Relaxed structures from a DFT study of the C vacancy at the perfect 60° dislocation in C (Fd-3m)

They can include metastable forms and reference structures, such as a clean host or a free molecule. Learned potentials proposed many of the starting structures, and made any amorphous part.

The defect in the dipole's cell (C575, charge +1, net moment 1 μB), relaxed in r2SCAN:
575
Lattice="12.0139 -12.4428 -0.6618 14.2418 12.4428 0.4701 0 0 10.0687" pbc="T T T"
C 15.706 -0.213 -0.082
C 12.984 -10.64 0.031
C 14.513 -10.133 0.046
C 10.18 -2.404 0.028
C 14.507 -2.326 0.012
C 11.557 -1.849 -0.013
C 15.943 -1.762 0.011
C 10.154 -10.096 0.067
C 10.253 -8.559 0.103
C 14.619 -8.579 0.077
C 16.138 -8.083 0.108
C 11.714 -8.046 0.084
C 11.748 -6.503 0.092
C 16.157 -6.495 0.112
C 8.885 -6.015 0.149
C 13.202 -5.979 0.081
C 8.873 -4.513 0.131
C 13.169 -4.424 0.062
C 17.624 -4.343 0.131
C 10.271 -3.951 0.08
C 14.613 -3.887 0.059
C 7.424 -2.127 0.141
C 7.451 -6.502 0.221
C 17.648 -5.964 0.151
C 19.124 -3.769 0.176
C 19.087 -2.119 0.16
C 7.207 -0.687 0.197
C 6.019 -4.053 0.325
C 20.809 -1.676 0.333
C 4.587 -4.484 0.391
C 6.043 -2.595 0.359
C 25.51 -0.261 0.444
C 21.163 -0.15 0.414
C 3.332 -1.871 0.524
C 22.729 0.32 0.466
C 3.574 -0.318 0.634
C 0.77 0.256 0.644
C 22.93 1.86 0.554
C 5.085 0.114 0.697
C 20.228 2.55 0.705
C 20.244 4.012 0.734
C 21.674 4.454 0.673
C 5.443 1.659 0.756
C 18.81 6.469 0.837
C 18.882 2.027 0.885
C 7.201 2.148 0.904
C 7.14 3.776 0.883
C 8.642 4.355 0.93
C 17.395 4.47 0.914
C 8.615 5.968 0.913
C 17.381 5.982 0.904
C 10.333 1.78 1.041
C 11.759 2.334 1.041
C 16.08 2.397 1.024
C 11.652 3.892 0.999
C 15.991 3.937 0.974
C 13.093 4.424 0.996
C 13.062 5.977 0.983
C 10.107 6.497 0.954
C 14.515 6.497 0.972
C 14.551 8.041 0.985
C 10.126 8.081 0.963
C 16.011 8.548 0.967
C 11.645 8.577 0.995
C 11.752 10.129 1.032
C 16.115 10.091 1.009
C 13.284 10.635 1.048
C 9.235 -0.343 1.144
C 10.587 0.222 1.128
C 14.703 1.845 1.065
C 13.725 -1.818 1.246
C 13.525 -0.26 1.169
C 17.915 -0.137 1.221
C 14.923 0.289 1.15
C 19.128 0.623 1.164
C 10.816 -10.627 1.304
C 12.307 -10.114 1.301
C 12.415 -8.567 1.332
C 13.903 -8.054 1.336
C 13.934 -6.496 1.342
C 11.002 -4.452 1.339
C 15.376 -4.401 1.337
C 12.42 -3.915 1.312
C 12.317 -2.36 1.264
C 16.749 -2.276 1.313
C 9.449 -1.922 1.283
C 18.232 -1.671 1.344
C 9.564 -8.035 1.383
C 9.596 -6.517 1.393
C 18.396 -6.498 1.437
C 11.029 -5.992 1.358
C 15.41 -5.975 1.356
C 8.168 -4.056 1.418
C 16.845 -3.847 1.358
C 8.132 -2.588 1.359
C 6.733 -6.012 1.521
C 6.739 -4.535 1.533
C 19.88 -4.312 1.475
C 21.412 -3.823 1.552
C 21.494 -2.253 1.593
C 23.09 -1.777 1.64
C 3.894 -3.95 1.689
C 3.962 -2.431 1.74
C 5.366 -2.018 1.703
C 23.34 -0.235 1.707
C 24.857 0.27 1.717
C 20.55 0.515 1.679
C 7.132 -0.627 1.898
C 5.664 -0.501 1.936
C 1.424 -0.276 1.893
C 2.946 0.224 1.915
C 20.874 1.996 1.888
C 22.292 2.413 1.854
C 22.366 3.93 1.896
C 3.179 1.767 1.965
C 4.774 2.239 2.011
C 4.854 3.816 2.041
C 19.529 4.496 2.046
C 6.383 4.312 2.109
C 19.529 5.978 2.059
C 7.866 6.499 2.145
C 8.037 1.68 2.226
C 18.168 2.471 2.218
C 9.419 3.852 2.218
C 18.118 3.985 2.159
C 10.886 4.403 2.24
C 15.257 4.445 2.233
C 10.853 5.975 2.225
C 15.233 5.983 2.22
C 12.329 6.494 2.24
C 16.666 6.5 2.182
C 16.698 8.02 2.199
C 8.341 0.147 2.301
C 12.536 1.818 2.323
C 16.831 1.89 2.289
C 9.518 2.282 2.257
C 13.941 2.356 2.305
C 13.839 3.911 2.26
C 12.361 8.051 2.252
C 13.85 8.561 2.257
C 13.962 10.108 2.294
C 15.454 10.619 2.293
C 11.35 -0.289 2.418
C 12.741 0.257 2.401
C 17.1 0.346 2.44
C 12.981 -10.641 2.548
C 10.183 -2.406 2.549
C 14.502 -2.335 2.53
C 11.558 -1.85 2.508
C 15.935 -1.783 2.532
C 15.713 -0.23 2.451
C 10.151 -10.101 2.583
C 14.509 -10.133 2.563
C 10.254 -8.56 2.619
C 14.617 -8.58 2.594
C 16.136 -8.084 2.625
C 11.713 -8.048 2.601
C 11.748 -6.505 2.609
C 16.154 -6.499 2.629
C 13.2 -5.982 2.598
C 13.167 -4.427 2.579
C 17.618 -4.356 2.649
C 10.272 -3.953 2.603
C 14.609 -3.894 2.576
C 7.387 -2.047 2.571
C 7.452 -6.503 2.742
C 8.888 -6.018 2.675
C 17.645 -5.968 2.669
C 8.876 -4.519 2.659
C 19.12 -3.779 2.698
C 19.062 -2.153 2.68
C 6.022 -4.032 2.837
C 20.804 -1.671 2.842
C 4.589 -4.471 2.906
C 6.041 -2.557 2.861
C 21.124 -0.13 2.915
C 3.34 -1.872 3.047
C 25.508 -0.262 2.961
C 22.683 0.312 2.967
C 22.932 1.859 3.07
C 3.598 -0.324 3.168
C 5.185 0.115 3.234
C 0.762 0.254 3.161
C 20.223 2.541 3.242
C 21.675 4.452 3.193
C 5.476 1.66 3.279
C 20.241 4.013 3.26
C 7.197 2.142 3.422
C 7.142 3.776 3.403
C 8.642 4.354 3.447
C 17.386 4.5 3.425
C 8.615 5.968 3.43
C 17.376 6 3.415
C 18.811 6.482 3.353
C 18.875 2.028 3.514
C 16.074 2.397 3.533
C 11.649 3.891 3.515
C 15.987 3.943 3.484
C 13.091 4.424 3.512
C 13.061 5.978 3.499
C 10.108 6.496 3.472
C 14.514 6.499 3.488
C 14.551 8.042 3.503
C 10.128 8.078 3.482
C 16.012 8.549 3.485
C 11.647 8.575 3.514
C 16.117 10.091 3.531
C 10.541 0.22 3.633
C 10.321 1.777 3.555
C 14.697 1.844 3.574
C 11.754 2.33 3.557
C 11.758 10.125 3.552
C 13.285 10.633 3.567
C 9.146 -0.363 3.652
C 13.516 -0.261 3.681
C 14.903 0.284 3.663
C 10.814 -10.629 3.821
C 12.304 -10.116 3.819
C 12.414 -8.568 3.85
C 12.42 -3.917 3.83
C 12.316 -2.362 3.781
C 16.736 -2.288 3.834
C 9.429 -1.908 3.792
C 13.72 -1.822 3.763
C 17.909 -0.159 3.787
C 13.902 -8.056 3.854
C 9.566 -8.037 3.901
C 9.598 -6.521 3.911
C 13.932 -6.499 3.86
C 11.029 -5.994 3.876
C 15.407 -5.979 3.874
C 11.003 -4.455 3.857
C 15.371 -4.407 3.856
C 8.15 -4.017 3.92
C 16.838 -3.855 3.877
C 8.096 -2.503 3.86
C 18.216 -1.688 3.868
C 18.395 -6.499 3.954
C 6.733 -6.003 4.035
C 6.735 -4.524 4.045
C 19.878 -4.315 3.993
C 21.41 -3.823 4.067
C 21.493 -2.252 4.104
C 3.901 -3.945 4.208
C 5.41 -2.01 4.229
C 23.088 -1.776 4.154
C 23.326 -0.235 4.215
C 24.845 0.268 4.231
C 20.601 0.487 4.189
C 19.125 0.611 4.192
C 3.983 -2.424 4.263
C 1.418 -0.276 4.405
C 2.936 0.224 4.424
C 20.896 2 4.405
C 22.301 2.415 4.371
C 22.37 3.931 4.414
C 5.76 -0.535 4.515
C 3.177 1.768 4.476
C 4.775 2.242 4.525
C 4.853 3.817 4.557
C 6.383 4.314 4.626
C 19.522 4.515 4.561
C 19.529 5.99 4.575
C 18.123 2.577 4.716
C 9.417 3.848 4.736
C 18.09 4.042 4.666
C 15.254 4.449 4.748
C 10.852 5.975 4.743
C 15.232 5.986 4.736
C 7.865 6.499 4.663
C 16.665 6.505 4.701
C 16.701 8.025 4.719
C 8.036 1.657 4.755
C 12.532 1.818 4.837
C 16.802 1.916 4.795
C 9.516 2.274 4.776
C 13.936 2.358 4.818
C 13.836 3.913 4.776
C 10.885 4.401 4.757
C 12.329 6.494 4.758
C 12.361 8.051 4.771
C 13.849 8.561 4.775
C 13.959 10.109 4.813
C 15.449 10.619 4.811
C 11.345 -0.29 4.929
C 8.394 0.104 4.89
C 12.734 0.258 4.909
C 17.013 0.337 4.936
C 14.495 -2.338 5.049
C 11.556 -1.85 5.022
C 15.92 -1.783 5.047
C 15.661 -0.226 4.954
C 12.982 -10.641 5.065
C 10.149 -10.103 5.102
C 14.511 -10.134 5.081
C 10.251 -8.562 5.138
C 14.617 -8.581 5.112
C 16.136 -8.085 5.143
C 11.712 -8.049 5.119
C 11.746 -6.506 5.127
C 16.154 -6.5 5.148
C 13.199 -5.983 5.116
C 13.165 -4.429 5.098
C 10.27 -3.951 5.115
C 14.606 -3.896 5.095
C 10.179 -2.405 5.062
C 8.886 -6.014 5.184
C 17.645 -5.969 5.187
C 8.874 -4.512 5.166
C 17.616 -4.356 5.168
C 19.117 -3.778 5.216
C 19.052 -2.153 5.191
C 7.424 -2.126 5.176
C 7.207 -0.686 5.232
C 7.452 -6.498 5.257
C 4.586 -4.479 5.428
C 6.019 -4.051 5.361
C 6.043 -2.594 5.394
C 20.814 -1.671 5.354
C 21.164 -0.138 5.431
C 25.498 -0.262 5.478
C 22.681 0.308 5.494
C 3.332 -1.872 5.559
C 22.928 1.855 5.59
C 3.573 -0.318 5.669
C 5.084 0.114 5.731
C 0.764 0.255 5.68
C 20.213 2.572 5.739
C 21.674 4.458 5.707
C 5.443 1.658 5.79
C 20.241 4.028 5.771
C 19.028 0.682 5.88
C 7.201 2.148 5.939
C 18.824 2.12 5.93
C 7.14 3.776 5.918
C 17.377 4.506 5.949
C 8.615 5.967 5.948
C 17.371 6.002 5.942
C 18.807 6.477 5.875
C 16.057 2.409 6.044
C 11.651 3.893 6.033
C 15.978 3.95 6.001
C 8.642 4.355 5.965
C 13.091 4.425 6.03
C 13.061 5.978 6.017
C 10.106 6.497 5.99
C 14.514 6.499 6.006
C 14.55 8.041 6.02
C 10.125 8.082 5.999
C 16.011 8.549 6.002
C 11.644 8.577 6.034
C 16.114 10.091 6.045
C 10.331 1.78 6.075
C 14.686 1.85 6.09
C 11.757 2.334 6.074
C 11.749 10.13 6.073
C 13.28 10.635 6.088
C 9.234 -0.343 6.179
C 13.508 -0.26 6.205
C 17.843 -0.101 6.22
C 10.586 0.222 6.162
C 14.894 0.29 6.182
C 10.815 -10.625 6.339
C 12.307 -10.113 6.336
C 12.418 -3.916 6.348
C 12.313 -2.362 6.3
C 16.739 -2.272 6.349
C 9.448 -1.923 6.318
C 13.718 -1.82 6.282
C 12.415 -8.566 6.367
C 13.903 -8.054 6.371
C 9.559 -8.04 6.416
C 9.592 -6.52 6.427
C 13.933 -6.497 6.378
C 11.026 -5.994 6.393
C 15.409 -5.975 6.392
C 11 -4.454 6.374
C 15.374 -4.401 6.373
C 16.841 -3.846 6.395
C 8.131 -2.588 6.394
C 18.215 -1.655 6.368
C 18.394 -6.499 6.472
C 19.875 -4.314 6.511
C 8.167 -4.057 6.453
C 6.73 -6.014 6.556
C 6.738 -4.536 6.568
C 21.404 -3.821 6.586
C 21.474 -2.245 6.624
C 20.457 0.51 6.637
C 3.893 -3.949 6.725
C 5.366 -2.018 6.738
C 23.071 -1.772 6.683
C 23.299 -0.233 6.745
C 3.962 -2.431 6.776
C 24.851 0.276 6.757
C 7.133 -0.627 6.933
C 1.423 -0.276 6.926
C 2.946 0.224 6.949
C 20.84 1.969 6.909
C 22.273 2.398 6.879
C 22.355 3.919 6.928
C 5.664 -0.501 6.971
C 3.179 1.767 6.999
C 4.774 2.239 7.046
C 4.853 3.816 7.076
C 6.383 4.312 7.144
C 19.518 4.496 7.082
C 19.526 5.979 7.097
C 18.128 2.513 7.221
C 18.095 4.016 7.188
C 7.864 6.498 7.181
C 16.663 6.505 7.222
C 16.697 8.022 7.238
C 8.341 0.147 7.336
C 8.037 1.68 7.26
C 16.791 1.924 7.295
C 9.518 2.282 7.292
C 13.935 2.36 7.338
C 9.419 3.852 7.253
C 13.836 3.913 7.295
C 10.886 4.403 7.275
C 15.252 4.449 7.268
C 10.852 5.975 7.261
C 15.231 5.985 7.256
C 12.329 6.494 7.275
C 12.36 8.051 7.288
C 13.849 8.561 7.293
C 13.96 10.109 7.33
C 15.453 10.619 7.329
C 12.736 0.258 7.438
C 17.07 0.394 7.435
C 12.533 1.819 7.359
C 11.557 -1.851 7.544
C 11.348 -0.289 7.456
C 15.693 -0.211 7.471
C 12.982 -10.64 7.582
C 10.159 -10.088 7.617
C 14.51 -10.132 7.598
C 14.618 -8.579 7.629
C 11.715 -8.045 7.635
C 11.748 -6.503 7.644
C 13.201 -5.979 7.633
C 13.168 -4.424 7.615
C 10.27 -3.956 7.637
C 14.611 -3.887 7.612
C 10.181 -2.407 7.584
C 14.503 -2.327 7.567
C 7.387 -2.048 7.606
C 15.936 -1.761 7.564
C 10.253 -8.556 7.654
C 16.137 -8.083 7.66
C 16.155 -6.496 7.665
C 8.882 -6.026 7.709
C 17.645 -5.966 7.704
C 8.872 -4.524 7.694
C 17.62 -4.348 7.684
C 19.112 -3.776 7.732
C 19.07 -2.137 7.706
C 7.441 -6.517 7.775
C 4.588 -4.473 7.943
C 6.022 -4.034 7.872
C 6.041 -2.558 7.896
C 20.727 -1.687 7.87
C 25.507 -0.261 7.993
C 20.835 -0.166 7.957
C 22.75 0.367 8.033
C 3.34 -1.872 8.082
C 22.93 1.871 8.106
C 3.599 -0.324 8.202
C 0.765 0.256 8.194
C 20.173 2.454 8.248
C 21.658 4.428 8.224
C 5.186 0.115 8.269
C 5.476 1.66 8.313
C 20.215 3.973 8.288
C 18.782 1.988 8.438
C 7.142 3.775 8.438
C 18.81 6.478 8.391
C 7.197 2.142 8.457
C 15.984 3.944 8.522
C 8.642 4.354 8.482
C 13.092 4.423 8.549
C 17.387 4.491 8.465
C 8.615 5.967 8.465
C 13.061 5.977 8.535
C 17.376 5.995 8.458
C 10.106 6.497 8.506
C 14.514 6.497 8.525
C 14.551 8.041 8.539
C 10.125 8.081 8.515
C 16.012 8.548 8.522
C 11.644 8.576 8.549
C 10.322 1.776 8.591
C 14.695 1.85 8.611
C 11.755 2.33 8.593
C 16.068 2.405 8.566
C 11.65 3.891 8.551
C 11.75 10.128 8.587
C 16.117 10.091 8.566
C 13.282 10.635 8.602
C 9.146 -0.364 8.687
C 13.522 -0.257 8.72
C 17.883 0.051 8.713
C 10.541 0.22 8.669
C 14.912 0.292 8.697
C 12.318 -2.36 8.817
C 9.429 -1.909 8.826
C 13.724 -1.817 8.799
C 10.815 -10.624 8.855
C 12.309 -10.111 8.853
C 12.416 -8.564 8.884
C 13.905 -8.051 8.888
C 9.564 -8.039 8.934
C 9.595 -6.524 8.945
C 13.935 -6.492 8.895
C 11.028 -5.994 8.91
C 15.415 -5.969 8.908
C 11.003 -4.454 8.891
C 15.381 -4.387 8.889
C 12.421 -3.915 8.865
C 16.859 -3.825 8.91
C 8.095 -2.505 8.895
C 16.758 -2.225 8.862
C 18.292 -1.576 8.881
C 18.395 -6.498 8.988
C 19.877 -4.313 9.026
C 8.148 -4.02 8.954
C 6.73 -6.012 9.068
C 6.734 -4.53 9.079
C 21.407 -3.821 9.099
C 21.474 -2.246 9.137
C 3.901 -3.947 9.243
C 23.078 -1.771 9.183
C 3.983 -2.425 9.297
C 5.41 -2.011 9.263
C 23.327 -0.231 9.255
C 24.866 0.275 9.266
C 20.734 0.495 9.262
C 1.421 -0.275 9.438
C 20.857 1.961 9.433
C 22.295 2.415 9.401
C 22.36 3.924 9.447
C 5.761 -0.536 9.549
C 2.937 0.224 9.458
C 3.178 1.768 9.51
C 4.775 2.242 9.559
C 4.854 3.818 9.591
C 19.523 4.488 9.591
C 19.528 5.975 9.607
C 18.15 2.474 9.722
C 18.11 3.989 9.694
C 6.383 4.314 9.66
C 7.865 6.499 9.697
C 16.669 6.498 9.738
C 8.036 1.657 9.789
C 16.805 1.916 9.843
C 9.516 2.274 9.811
C 9.417 3.848 9.77
C 13.84 3.911 9.814
C 10.886 4.401 9.792
C 15.258 4.444 9.787
C 10.852 5.974 9.777
C 15.234 5.982 9.774
C 12.329 6.494 9.792
C 16.702 8.021 9.755
C 12.36 8.05 9.804
C 13.849 8.561 9.809
C 13.96 10.109 9.845
C 15.45 10.619 9.844
C 8.394 0.104 9.924
C 12.741 0.258 9.946
C 17.088 0.387 9.944
C 12.537 1.818 9.875
C 13.942 2.357 9.857
C 11.349 -0.29 9.965
